Relaxed surfaces of KCr20S32 (C2/m)

Miller indices refer to the conventional cell with roughly a = 11.9 Å, b = 13.8 Å, c = 13.3 Å, beta = 88.0°. A slab's termination, or an adsorbate's site, needn't be the most stable one. Unless it was free, the lattice is the bulk crystal's, which may come from another functional.

A (001) slab with H2O added as an adsorbate (Cr40H2K2OS64, net moment 90 μB), relaxed in r2SCAN with the first 89 atoms held:
109
Lattice="9.1098 0 0 -2.659 18.0231 0 0 0 28.8852" pbc="T T F"
K 0.21 0.242 6.739
S 1.614 1.901 9.012
S 8.119 4.146 9.005
S 5.519 6.379 8.973
S 2.886 8.626 8.957
S 0.276 10.903 8.975
S 6.793 13.144 9.006
S 4.206 15.383 8.983
S 1.57 17.634 8.971
S 7.52 0.822 9.179
S 4.924 3.066 9.179
S 2.298 5.314 9.178
S -0.31 7.564 9.188
S 6.194 9.819 9.191
S 3.595 12.058 9.187
S 0.971 14.314 9.188
S -1.633 16.567 9.179
Cr 3.567 1.456 10.194
Cr 7.423 5.987 10.225
Cr 4.806 8.217 10.165
Cr 2.2 10.465 10.166
Cr -0.4 12.728 10.229
Cr 3.496 17.223 10.193
Cr 0.922 3.757 10.253
Cr 6.113 14.975 10.255
Cr 4.283 4.969 10.421
Cr 1.67 7.219 10.42
Cr -0.938 9.479 10.424
Cr 5.567 11.714 10.444
Cr 2.966 13.965 10.408
Cr 0.355 16.223 10.428
Cr 0.387 0.462 10.465
Cr 6.883 2.728 10.454
S 2.35 0.083 11.774
S 5.519 1.128 11.774
S -0.271 2.331 11.801
S 2.931 3.396 11.771
S 6.222 4.593 11.789
S 0.316 5.644 11.806
S 3.63 6.847 11.762
S 6.814 7.904 11.764
S 1.019 9.104 11.764
S 4.189 10.132 11.767
S -1.593 11.338 11.794
S 1.602 12.403 11.765
S 4.895 13.589 11.794
S -1.016 14.655 11.809
S 2.306 15.845 11.764
S 5.482 16.912 11.776
Cr 3.599 1.563 13.2
Cr 1.025 3.786 13.196
Cr 7.482 6.076 13.189
Cr 4.908 8.3 13.185
Cr 2.276 10.581 13.187
Cr -0.302 12.805 13.191
Cr 6.15 15.081 13.194
Cr 3.571 17.305 13.198
S 7.488 0.759 14.621
S 1.692 1.959 14.621
S 4.877 3.016 14.623
S 8.19 4.219 14.579
S 2.285 5.27 14.596
S 5.575 6.467 14.614
S -0.332 7.532 14.585
S 2.987 8.735 14.611
S 6.157 9.78 14.611
S 0.365 10.974 14.61
S 3.542 12.041 14.622
S 6.864 13.231 14.577
S 0.952 14.297 14.592
S 4.246 15.483 14.62
S -1.67 16.548 14.591
S 1.658 17.754 14.618
Cr 1.623 7.135 15.931
Cr -0.99 9.4 15.92
Cr 0.281 16.172 15.941
Cr 0.334 0.384 15.961
Cr 6.836 2.644 15.966
Cr 4.223 4.894 15.964
Cr 5.492 11.663 15.957
Cr 2.882 13.921 15.977
Cr 7.584 6.106 16.132
Cr -0.265 12.911 16.13
Cr 3.701 1.646 16.22
Cr 1.084 3.876 16.16
Cr 4.939 8.407 16.191
Cr 2.352 10.663 16.192
Cr 6.247 15.158 16.156
Cr 3.647 17.421 16.22
S 2.312 0.044 17.194
S -0.293 2.299 17.196
S 6.208 4.549 17.205
S 3.583 6.797 17.203
S 0.983 9.043 17.207
S -1.631 11.317 17.197
S 4.877 13.572 17.201
S 2.252 15.828 17.201
S 5.621 1.237 17.428
S 2.988 3.484 17.412
S 0.387 5.717 17.379
S 6.893 7.964 17.373
S 4.277 10.251 17.413
S 1.645 12.506 17.4
S -0.945 14.739 17.385
S 5.572 16.983 17.41
H 0.713 12.355 19.61
K -0.807 9.668 19.744
O 0.056 12.136 20.291
H -0.542 12.889 20.266
